Relaxed structures from a DFT study of these cases:
- bulk wurtzite GaN; stress-free
- bulk rutile RuO2; stress-free
- a shorted capacitor of wurtzite GaN (0001) between O-ended RuO2(101) electrodes; 8 cation planes thick, rutile RuO2 strained to fit the film, single domain

They can include metastable forms, forms that only their symmetry keeps from distorting, and reference structures, such as a clean host or a free molecule. Many lattices were held, and may come from another functional. Learned potentials proposed many of the starting structures, and made any amorphous part.

A periodic stack of film and electrode (64 Ga, 64 N, 48 O and 24 Ru atoms), relaxed in r2SCAN+rVV10 with its third lattice vector free:
200
Lattice="0 5.5101 0 -12.7251 0 0 5.1775 -1.062 31.4017" pbc="T T T"
Ga -3.211 5.439 0.009
Ga -12.625 5.474 0.012
Ga -7.991 2.641 0.115
Ga -9.509 0.021 0.162
Ga -11.188 2.895 0.305
N -6.368 0.019 1.877
N -4.758 2.761 1.888
N -1.543 2.807 1.881
N -3.175 -0.005 1.965
N 0.092 0.011 1.966
N -9.536 0.026 2.086
N -7.939 2.722 2.067
N -11.14 2.762 2.175
Ga -4.778 0.928 2.534
Ga -1.564 0.951 2.49
Ga -6.328 3.694 2.539
Ga -3.168 3.66 2.544
Ga -11.112 0.918 2.729
Ga -7.897 0.905 2.663
Ga -9.498 3.679 2.676
Ga -0.028 3.706 2.672
N -4.757 0.928 4.515
N -1.561 0.937 4.495
N -6.333 3.688 4.529
N -3.159 3.672 4.519
N -7.923 0.916 4.609
N -9.517 3.688 4.622
N 0.004 3.702 4.607
N -11.117 0.929 4.651
Ga -3.156 0.011 5.126
Ga -9.514 0.011 5.241
Ga -6.321 -0.001 5.191
Ga -0.007 0.028 5.22
Ga -11.12 2.784 5.224
Ga -7.91 2.767 5.198
Ga -4.751 2.759 5.156
Ga -1.586 2.755 5.182
N -6.328 0.007 7.149
N -3.153 0.012 7.105
N -4.745 2.764 7.124
N -1.571 2.76 7.142
N -9.519 0.01 7.187
N 0.012 0.013 7.17
N -11.115 2.771 7.175
N -7.922 2.765 7.157
Ga -11.117 0.93 7.787
Ga -7.917 0.927 7.779
Ga -4.736 0.929 7.757
Ga -1.58 0.929 7.78
Ga -9.515 3.677 7.789
Ga -6.33 3.681 7.771
Ga -3.159 3.691 7.752
Ga 0.014 3.682 7.786
N -11.114 0.935 9.741
N -7.923 0.933 9.733
N -4.739 0.932 9.721
N -1.57 0.935 9.738
N -9.519 3.683 9.746
N -6.334 3.687 9.726
N -3.153 3.693 9.714
N 0.023 3.688 9.745
Ga -9.519 0.018 10.348
Ga -6.333 0.014 10.348
Ga -4.74 2.773 10.338
Ga -3.155 0.011 10.362
Ga 0.023 0.018 10.365
Ga -7.922 2.769 10.357
Ga -1.571 2.773 10.36
Ga 1.613 2.768 10.373
N -9.525 0.012 12.302
N -6.34 0.006 12.307
N -3.153 0 12.326
N 0.025 0.011 12.325
N -7.927 2.761 12.314
N -4.743 2.768 12.292
N -1.573 2.766 12.32
N 1.606 2.755 12.335
Ga -7.938 0.919 12.933
Ga -4.75 0.936 12.915
Ga -1.563 0.931 12.946
Ga -9.521 3.69 12.921
Ga -6.33 3.675 12.931
Ga 0.014 3.686 12.947
Ga 1.619 0.912 12.964
Ga -3.165 3.669 12.957
N -7.941 0.918 14.891
N -4.748 0.95 14.86
N -1.563 0.943 14.907
N 1.622 0.904 14.939
N -9.524 3.702 14.866
N -6.33 3.675 14.889
N -3.17 3.662 14.932
N 0.016 3.697 14.908
Ga -6.319 0.018 15.475
Ga -3.176 0.021 15.482
Ga -7.951 2.771 15.475
Ga 1.628 2.772 15.488
Ga -9.498 -0.013 15.588
Ga 0.002 0.016 15.558
Ga -4.773 2.745 15.581
Ga -1.553 2.773 15.555
N -6.3 0.032 17.396
N -3.188 0.012 17.392
N -7.971 2.788 17.398
N 1.638 2.765 17.4
N -9.463 -0.016 17.617
N -0.022 0.031 17.563
N -4.808 2.739 17.61
N -1.527 2.788 17.557
Ga 1.634 0.95 18.039
Ga -7.822 1.002 18.035
Ga -3.181 3.706 18.028
Ga -6.447 3.757 18.03
Ga -1.678 0.934 18.106
Ga 0.128 3.687 18.112
Ga -4.752 0.844 18.282
Ga -9.521 3.597 18.283
O -7.113 1.303 19.799
O -7.138 4.058 19.803
O -2.438 1.159 19.871
O 1.51 1.166 19.883
O -3.064 3.947 19.871
O 0.873 3.891 19.892
Ru -3.942 0.043 20.647
Ru 2.391 2.779 20.647
Ru -8.213 -0.015 20.755
Ru 0.232 0.012 20.837
Ru -6.04 2.748 20.758
Ru -1.814 2.782 20.842
O -4.803 1.547 21.541
O -9.104 1.581 21.502
O -5.143 4.336 21.516
O 3.245 4.299 21.524
O -0.577 1.592 21.635
O -1.024 4.362 21.65
O -7.294 0.213 22.448
O 1.14 0.204 22.544
O -6.939 2.977 22.452
O -2.741 2.987 22.541
O -3.06 0.258 22.578
O 1.493 2.973 22.576
Ru -8.194 1.758 23.272
Ru -6.034 4.517 23.3
Ru 2.41 4.498 23.327
Ru -3.976 1.762 23.357
Ru 0.273 1.769 23.383
Ru -1.892 4.543 23.401
O 3.277 0.587 24.127
O 3.695 3.327 24.134
O -5.182 0.548 24.197
O -4.856 3.316 24.228
O -0.598 3.359 24.207
O -1.022 0.608 24.256
O -6.919 -0.824 25.061
O 1.559 -0.842 25.116
O -7.283 1.919 25.057
O -2.762 -0.833 25.194
O -3.155 1.919 25.164
O 1.136 1.923 25.159
Ru 2.437 0.752 25.921
Ru -8.138 3.463 25.902
Ru -6.064 0.729 25.952
Ru -1.913 0.748 26.024
Ru -4.009 3.465 26.043
Ru 0.27 3.502 25.966
O 3.732 -0.453 26.638
O -0.534 -0.384 26.724
O 3.267 2.34 26.717
O -1.075 2.374 26.709
O -4.863 -0.479 26.867
O -5.201 2.221 26.895
O -7.035 0.955 27.616
O 1.642 0.882 27.677
O -7.235 3.671 27.656
O -3.075 3.609 27.753
O 1.07 3.667 27.753
O -2.778 0.912 27.856
Ru 4.434 -0.278 28.456
Ru 0.308 -0.191 28.528
Ru -1.728 2.581 28.614
Ru 2.449 2.558 28.591
Ru -4.027 -0.306 28.722
Ru -6.17 2.369 28.694
N 3.342 3.986 28.942
O -0.445 1.399 28.969
O -1.074 4.229 29.128
O 3.686 1.273 29.236
O -5.078 3.735 29.268
N -5.399 0.697 29.602
N 0.507 -0.171 30.716
N -2.946 -0.15 30.68
N 1.968 2.583 30.706
N -7.341 2.669 30.68
N -5.84 0.134 30.782
N -1.383 2.558 30.873
O 3.661 -0.216 31.237
Ga 3.653 1.731 31.229
Ga -1.235 4.452 31.204
Ga 0.349 1.677 31.276
O -4.365 2.619 31.348
